Relaxed structures from a DFT study of Sb substituting for Si at the (011) twin boundary in MnP-type NiSi

They can include metastable forms and reference structures, such as a clean host or a free molecule. Learned potentials proposed many of the starting structures, and made any amorphous part.

A periodic cell (Ni80SbSi79), relaxed in r2SCAN with the first 24 atoms held:
160
Lattice="5.111 6.4961 0 -5.111 6.4961 0 0 0 28.746" pbc="T T T"
Ni 1.278 2.086 0
Ni -1.278 2.733 0
Ni -1.278 5.334 0
Ni 3.833 5.334 0
Ni -3.833 5.981 0
Ni 1.278 5.981 0
Ni 1.278 8.582 0
Ni -1.278 9.229 0
Si -0.401 0.762 0.951
Si 0.401 4.01 0.951
Si -0.401 7.258 0.951
Si 0.401 10.507 0.951
Si -2.846 5.54 1.96
Si 2.265 5.54 1.96
Si -2.265 8.788 1.96
Si 2.846 8.788 1.96
Si -0.291 2.292 26.787
Si 0.291 5.54 26.787
Si -0.291 8.788 26.787
Si 0.291 12.036 26.787
Si -2.956 4.011 27.796
Si 2.155 4.01 27.796
Si -2.155 7.258 27.796
Si 2.956 7.258 27.796
Ni -1.218 4.211 2.674
Ni -3.894 7.46 2.674
Ni 1.217 7.46 2.676
Ni -1.218 10.708 2.673
Ni 1.316 3.664 3.063
Ni -1.317 6.91 3.061
Ni 3.793 6.911 3.064
Ni 1.315 10.159 3.064
Si -0.345 2.343 3.825
Si 0.343 5.592 3.824
Si -0.348 8.839 3.826
Si 0.344 12.088 3.824
Si -2.187 3.981 4.773
Si 2.926 3.985 4.773
Si -2.924 7.233 4.773
Si 2.182 7.232 4.776
Ni 1.243 2.691 5.568
Ni -1.242 5.932 5.565
Ni 3.866 5.931 5.563
Ni 1.234 9.183 5.566
Ni -1.32 2.096 5.895
Ni -3.795 5.343 5.896
Ni 1.31 5.344 5.899
Ni -1.321 8.597 5.904
Si 0.368 0.8 6.66
Si -0.37 4.04 6.675
Si 0.353 7.294 6.672
Si -0.369 10.544 6.683
Si -2.188 5.667 7.636
Si 2.902 5.676 7.634
Si -2.913 8.931 7.643
Si 2.185 8.911 7.634
Ni 1.223 4.362 8.411
Ni -1.246 7.617 8.422
Ni 3.879 7.635 8.377
Ni 1.25 10.858 8.4
Ni -3.772 7.045 8.734
Ni 1.295 7.031 8.741
Ni -1.322 3.774 8.755
Ni -1.318 10.287 8.768
Si -0.327 12.252 9.442
Si -0.401 5.725 9.543
Si 0.355 2.47 9.57
Si 0.364 8.98 9.554
Si -2.912 4.116 10.504
Si 2.163 4.08 10.49
Si -2.225 7.381 10.511
Si 2.898 7.356 10.451
Ni 1.185 6.047 11.187
Ni -1.272 2.763 11.285
Ni -3.869 6.048 11.293
Ni -1.246 9.301 11.29
Ni 3.829 5.444 11.412
Ni 1.333 8.739 11.646
Ni 1.322 2.249 11.694
Ni -1.355 5.504 11.671
Si -0.309 0.872 12.403
Si 0.199 4.105 12.426
Si -0.315 7.435 12.381
Si 0.269 10.657 12.412
Si -2.973 5.713 13.417
Sb 2.291 5.721 13.367
Si 2.943 8.97 13.434
Si -2.13 8.969 13.454
Ni 1.255 3.696 14.407
Ni -1.282 4.393 14.371
Ni -1.277 6.991 14.36
Ni -3.811 7.624 14.395
Ni 1.276 10.264 14.381
Ni 3.934 7.102 14.485
Ni 1.291 7.673 14.524
Ni -1.24 10.807 14.669
Si -0.388 2.509 15.404
Si 0.331 5.705 15.402
Si -0.37 8.893 15.398
Si 0.438 12.215 15.388
Si -2.269 7.399 16.349
Si -2.843 4.155 16.366
Si 2.227 4.181 16.398
Si 2.886 7.442 16.42
Ni 1.231 2.249 17.127
Ni 3.901 5.493 17.117
Ni 1.228 8.731 17.137
Ni -1.233 5.484 17.154
Ni -1.309 2.818 17.518
Ni -3.78 6.046 17.498
Ni 1.311 6.059 17.479
Ni -1.313 9.299 17.471
Si -0.34 0.868 18.264
Si 0.364 4.126 18.272
Si -0.362 7.37 18.259
Si 0.357 10.611 18.257
Si -2.19 5.734 19.231
Si 2.922 5.731 19.202
Si -2.913 8.979 19.21
Si 2.193 8.98 19.225
Ni -1.234 3.786 20.005
Ni -3.87 7.033 20.006
Ni 1.243 7.031 19.996
Ni -1.237 10.282 19.995
Ni 1.324 4.369 20.349
Ni -1.317 7.62 20.344
Ni 3.798 7.615 20.343
Ni 1.317 10.866 20.343
Si 0.365 2.422 21.111
Si -0.357 5.673 21.113
Si 0.362 8.919 21.108
Si -0.362 12.165 21.108
Si -2.188 4.046 22.077
Si 2.925 4.044 22.076
Si -2.916 7.293 22.079
Si 2.192 7.294 22.073
Ni -1.237 2.096 22.846
Ni -3.871 5.346 22.847
Ni 1.242 5.346 22.847
Ni -1.235 8.593 22.85
Ni 1.317 2.686 23.183
Ni -1.312 5.933 23.185
Ni 3.798 5.934 23.18
Ni 1.316 9.181 23.181
Si 0.371 0.736 23.973
Si -0.368 3.982 23.974
Si 0.373 7.232 23.975
Si -0.369 10.48 23.974
Si -2.901 5.591 24.923
Si 2.211 5.591 24.922
Si -2.208 8.839 24.923
Si 2.902 8.839 24.921
Ni 1.24 3.662 25.685
Ni -1.238 6.91 25.685
Ni 3.873 6.911 25.684
Ni 1.24 10.159 25.684
Ni -1.337 4.212 26.071
Ni -3.773 7.46 26.073
Ni 1.339 7.46 26.073
Ni -1.337 10.708 26.073

A periodic cell (Ni80SbSi79), relaxed in r2SCAN with the first 24 atoms held:
160
Lattice="5.111 6.4961 0 -5.111 6.4961 0 0 0 28.746" pbc="T T T"
Ni 1.278 2.086 0
Ni -1.278 2.733 0
Ni -1.278 5.334 0
Ni 3.833 5.334 0
Ni -3.833 5.981 0
Ni 1.278 5.981 0
Ni 1.278 8.582 0
Ni -1.278 9.229 0
Si -0.401 0.762 0.951
Si 0.401 4.01 0.951
Si -0.401 7.258 0.951
Si 0.401 10.507 0.951
Si -2.846 5.54 1.96
Si 2.265 5.54 1.96
Si -2.265 8.788 1.96
Si 2.846 8.788 1.96
Si -0.291 2.292 26.787
Si 0.291 5.54 26.787
Si -0.291 8.788 26.787
Si 0.291 12.036 26.787
Si -2.956 4.011 27.796
Si 2.155 4.01 27.796
Si -2.155 7.258 27.796
Si 2.956 7.258 27.796
Ni -1.219 4.211 2.677
Ni -3.895 7.458 2.674
Ni 1.218 7.458 2.676
Ni -1.219 10.707 2.675
Ni 1.314 3.661 3.063
Ni -1.318 6.909 3.065
Ni 3.793 6.909 3.063
Ni 1.315 10.158 3.063
Si -0.349 2.341 3.825
Si 0.343 5.59 3.827
Si -0.346 8.838 3.825
Si 0.341 12.085 3.826
Si -2.187 3.979 4.776
Si 2.921 3.977 4.774
Si -2.932 7.224 4.774
Si 2.184 7.226 4.775
Ni 1.232 2.678 5.562
Ni -1.247 5.926 5.568
Ni 3.865 5.926 5.57
Ni 1.24 9.178 5.569
Ni -1.323 2.092 5.903
Ni -3.801 5.337 5.901
Ni 1.312 5.335 5.902
Ni -1.322 8.586 5.893
Si 0.355 0.791 6.673
Si -0.369 4.037 6.684
Si 0.366 7.288 6.66
Si -0.372 10.531 6.671
Si -2.208 5.658 7.638
Si 2.915 5.656 7.645
Si -2.93 8.915 7.632
Si 2.192 8.908 7.644
Ni 1.232 4.362 8.422
Ni -1.242 7.617 8.367
Ni 3.864 7.599 8.42
Ni 1.224 10.845 8.406
Ni -3.811 7.021 8.745
Ni 1.314 7.023 8.742
Ni -1.328 3.778 8.762
Ni -1.316 10.262 8.75
Si 0.356 2.472 9.534
Si -0.372 5.75 9.507
Si 0.35 8.955 9.561
Si -0.366 12.203 9.562
Si -2.209 7.402 10.441
Si -2.945 4.103 10.49
Si 2.231 4.114 10.483
Si 2.887 7.311 10.493
Ni -1.318 2.706 11.223
Ni -3.879 6.037 11.287
Ni 1.246 6.068 11.297
Ni -1.238 9.307 11.307
Ni -1.417 5.589 11.524
Ni 1.365 2.156 11.588
Ni 3.769 5.468 11.67
Ni 1.319 8.742 11.671
Si -0.295 0.887 12.404
Si -0.322 7.429 12.401
Si 0.309 10.67 12.419
Sb 0.177 4.123 12.522
Si -2.915 5.701 13.425
Si -2.164 8.952 13.432
Si 2.931 8.954 13.445
Si 2.22 5.744 13.471
Ni -1.271 6.993 14.396
Ni 3.863 7.017 14.404
Ni -3.813 7.624 14.379
Ni 1.273 7.63 14.395
Ni 1.277 10.249 14.393
Ni -1.248 10.882 14.363
Ni 1.346 3.735 14.562
Ni -1.323 4.363 14.637
Si 0.406 12.213 15.347
Si -0.372 2.418 15.393
Si 0.412 5.734 15.406
Si -0.392 8.965 15.354
Si -2.894 4.19 16.404
Si -2.254 7.438 16.357
Si 2.85 7.433 16.367
Si 2.293 4.219 16.454
Ni 1.241 2.278 17.109
Ni -1.223 5.51 17.112
Ni 3.92 5.532 17.134
Ni 1.221 8.754 17.121
Ni -1.313 2.83 17.477
Ni -3.792 6.077 17.474
Ni 1.33 6.086 17.513
Ni -1.296 9.312 17.485
Si -0.335 0.911 18.255
Si 0.353 4.146 18.265
Si -0.356 7.377 18.26
Si 0.359 10.637 18.262
Si -2.19 5.746 19.203
Si 2.937 5.756 19.221
Si -2.912 8.997 19.205
Si 2.196 8.994 19.207
Ni -1.236 3.8 19.997
Ni -3.865 7.049 19.995
Ni 1.245 7.047 19.999
Ni -1.232 10.297 19.999
Ni 1.324 4.385 20.343
Ni -1.315 7.631 20.338
Ni 3.802 7.639 20.337
Ni 1.323 10.879 20.342
Si 0.37 2.439 21.104
Si -0.36 5.685 21.105
Si 0.366 8.931 21.107
Si -0.354 12.186 21.11
Si -2.187 4.055 22.074
Si 2.928 4.057 22.075
Si -2.916 7.304 22.072
Si 2.198 7.304 22.073
Ni -1.233 2.108 22.843
Ni -3.869 5.356 22.846
Ni 1.243 5.356 22.843
Ni -1.235 8.602 22.845
Ni 1.318 2.696 23.178
Ni -1.312 5.943 23.179
Ni 3.801 5.942 23.183
Ni 1.318 9.19 23.18
Si 0.373 0.746 23.973
Si -0.367 3.993 23.973
Si 0.374 7.24 23.972
Si -0.367 10.487 23.973
Si -2.899 5.594 24.921
Si 2.211 5.594 24.92
Si -2.208 8.842 24.919
Si 2.904 8.841 24.919
Ni 1.24 3.664 25.684
Ni -1.238 6.913 25.683
Ni 3.873 6.912 25.684
Ni 1.241 10.16 25.684
Ni -1.337 4.213 26.072
Ni -3.772 7.461 26.073
Ni 1.339 7.461 26.072
Ni -1.337 10.709 26.071

A slab (Ni80SbSi79), relaxed in r2SCAN with the first 24 atoms held:
160
Lattice="5.111 6.4961 0 -5.111 6.4961 0 0 0 40.47" pbc="T T F"
Si -0.293 2.347 19.711
Si 0.298 5.595 19.711
Si -0.293 8.843 19.711
Si 0.298 12.091 19.711
Si -2.95 4.055 20.719
Si 2.161 4.055 20.719
Si -2.156 7.303 20.719
Si 2.955 7.303 20.719
Ni 1.278 2.13 21.662
Ni -1.276 2.772 21.68
Ni -1.273 5.379 21.662
Ni 3.838 5.378 21.662
Ni -3.829 6.02 21.68
Ni 1.282 6.02 21.68
Ni 1.278 8.627 21.662
Ni -1.276 9.268 21.68
Si -0.399 0.802 22.62
Si 0.404 4.05 22.62
Si -0.399 7.298 22.62
Si 0.404 10.546 22.62
Si -2.842 5.568 23.636
Si 2.269 5.568 23.636
Si -2.263 8.816 23.636
Si 2.848 8.816 23.636
Sb 2.108 5.777 5.925
Si -2.942 5.725 6.549
Si 2.93 8.942 6.544
Si -2.16 8.967 6.524
Ni 1.258 3.725 7.312
Ni -1.263 7.018 7.316
Ni 3.836 7.022 7.288
Ni 1.279 10.275 7.287
Ni -1.336 4.4 7.524
Ni -1.364 10.904 7.465
Ni -3.759 7.641 7.551
Ni 1.313 7.68 7.567
Si -0.359 2.449 8.225
Si 0.401 5.693 8.17
Si -0.373 8.999 8.232
Si 0.329 12.2 8.214
Si -2.885 4.224 9.264
Si 2.244 4.207 9.25
Si -2.215 7.469 9.284
Si 2.894 7.465 9.26
Ni 1.233 2.29 10.039
Ni -1.224 5.532 10.023
Ni 3.884 5.53 10.031
Ni 1.229 8.785 10.018
Ni -3.801 6.11 10.348
Ni 1.315 6.107 10.313
Ni -1.304 2.863 10.354
Ni -1.308 9.348 10.384
Si -0.359 0.92 11.136
Si 0.364 4.182 11.135
Si -0.342 7.408 11.131
Si 0.357 10.67 11.131
Si -2.199 5.805 12.086
Si 2.913 5.8 12.093
Si -2.918 9.06 12.106
Si 2.201 9.056 12.089
Ni -1.237 3.864 12.882
Ni -3.871 7.112 12.886
Ni 1.247 7.107 12.876
Ni -1.236 10.355 12.895
Ni 1.319 4.446 13.226
Ni -1.309 7.695 13.205
Ni 3.793 7.695 13.217
Ni 1.318 10.945 13.207
Si 0.361 2.5 14.002
Si -0.36 5.752 13.997
Si 0.37 8.998 13.998
Si -0.363 12.246 13.998
Si -2.196 4.114 14.961
Si 2.919 4.117 14.971
Si -2.912 7.363 14.963
Si 2.196 7.359 14.964
Ni -1.238 2.168 15.739
Ni -3.871 5.418 15.736
Ni 1.239 5.415 15.745
Ni -1.235 8.665 15.736
Ni 1.316 2.751 16.086
Ni -1.313 5.998 16.082
Ni 3.798 6 16.086
Ni 1.317 9.244 16.086
Si 0.369 0.803 16.877
Si -0.367 4.05 16.877
Si 0.368 7.298 16.878
Si -0.362 10.547 16.877
Si -2.903 5.647 17.823
Si 2.208 5.648 17.828
Si -2.202 8.896 17.824
Si 2.908 8.896 17.827
Ni 1.243 3.716 18.601
Ni -1.238 6.965 18.601
Ni 3.874 6.964 18.601
Ni 1.243 10.213 18.601
Ni -1.334 4.27 18.978
Ni -3.772 7.518 18.978
Ni 1.339 7.519 18.979
Ni -1.333 10.766 18.979
Ni -1.215 4.238 24.355
Ni -3.89 7.486 24.355
Ni 1.221 7.486 24.355
Ni -1.215 10.735 24.355
Ni 1.318 3.692 24.743
Ni -1.312 6.94 24.743
Ni 3.799 6.94 24.743
Ni 1.318 10.188 24.743
Si -0.34 2.371 25.515
Si 0.346 5.619 25.515
Si -0.34 8.867 25.515
Si 0.346 12.115 25.515
Si -2.186 4.018 26.464
Si 2.925 4.018 26.464
Si -2.919 7.266 26.464
Si 2.192 7.266 26.464
Ni 1.244 2.715 27.267
Ni -1.238 5.963 27.267
Ni 3.873 5.963 27.267
Ni 1.244 9.211 27.267
Ni -1.315 2.132 27.596
Ni -3.79 5.38 27.596
Ni 1.321 5.38 27.596
Ni -1.315 8.628 27.596
Si 0.357 0.827 28.376
Si -0.351 4.075 28.376
Si 0.357 7.323 28.376
Si -0.351 10.571 28.376
Si -2.192 5.676 29.345
Si 2.919 5.676 29.345
Si -2.913 8.924 29.345
Si 2.198 8.924 29.345
Ni 1.252 4.366 30.13
Ni -1.246 7.614 30.131
Ni 3.865 7.614 30.131
Ni 1.252 10.863 30.131
Ni -1.32 3.785 30.438
Ni -3.785 7.034 30.438
Ni 1.326 7.034 30.439
Ni -1.32 10.281 30.438
Si 0.34 2.474 31.21
Si -0.333 5.721 31.209
Si 0.34 8.97 31.21
Si -0.334 12.218 31.209
Si -2.898 3.955 32.261
Si 2.212 3.956 32.261
Si -2.207 7.203 32.261
Si 2.904 7.203 32.261
Ni -1.206 2.643 32.952
Ni -3.9 5.891 32.952
Ni 1.212 5.892 32.953
Ni -1.206 9.139 32.952
Ni 1.279 2.009 33.189
Ni -1.272 5.257 33.188
Ni 3.839 5.257 33.188
Ni 1.279 8.505 33.189
Si -0.4 0.707 33.964
Si 0.406 3.955 33.965
Si -0.4 7.203 33.964
Si 0.406 10.451 33.965
